Relaxed surfaces of KNbB2O6 (Pmn21)

Miller indices refer to the conventional cell with roughly a = 7.4 Å, b = 4.0 Å, c = 9.2 Å. A slab's termination, or an adsorbate's site, needn't be the most stable one. Unless it was free, the lattice is the bulk crystal's, which may come from another functional.

A (010) slab (12 B, 6 K, 6 Nb and 36 O atoms), relaxed in r2SCAN with the first 22 atoms held:
60
Lattice="7.4263 0 0 0 9.1789 0 0 0 28.7842" pbc="T T F"
K 0 9.174 12.33
K 3.713 4.585 12.479
O 0 5.565 13.053
Nb 3.713 0.979 13.547
O 2.293 2.316 13.732
O 5.134 2.316 13.732
O 2.357 8.689 13.819
O 5.069 8.689 13.819
O 0 2.257 14.205
B 1.232 2.914 14.324
B 6.194 2.914 14.324
B 2.481 7.504 14.46
B 4.945 7.504 14.46
O 3.713 6.847 14.579
O 1.356 4.099 14.966
O 6.07 4.099 14.966
O 1.42 6.906 15.052
O 6.006 6.906 15.052
Nb 0 5.569 15.237
O 3.713 0.975 15.731
K 0 9.174 16.306
K 3.713 4.585 16.454
O 3.713 0.949 7.699
K 0 0.236 8.538
Nb 3.713 1 9.42
O 2.26 2.289 9.731
O 5.166 2.289 9.731
O 2.345 8.679 9.753
O 5.082 8.679 9.753
O 0 2.246 10.31
B 1.234 2.92 10.305
B 6.193 2.92 10.305
B 2.487 7.551 10.468
B 4.94 7.551 10.468
O 1.322 4.18 10.819
O 6.104 4.18 10.819
O 3.713 6.996 10.819
O 1.372 6.884 10.912
O 6.054 6.884 10.912
Nb 0 5.579 11.296
O 3.713 0.957 11.781
O 0 5.547 17.003
Nb 3.713 0.99 17.488
O 2.341 2.295 17.872
O 5.085 2.295 17.872
O 0 2.407 17.965
O 2.391 8.77 17.966
O 5.035 8.77 17.966
B 1.227 2.962 18.316
B 6.2 2.962 18.316
O 3.713 6.836 18.474
B 2.48 7.51 18.48
B 4.947 7.51 18.48
O 1.369 4.089 19.031
O 6.058 4.089 19.031
O 1.453 6.879 19.053
O 5.973 6.879 19.053
Nb 0 5.59 19.364
K 3.713 4.826 20.246
O 0 5.538 21.086
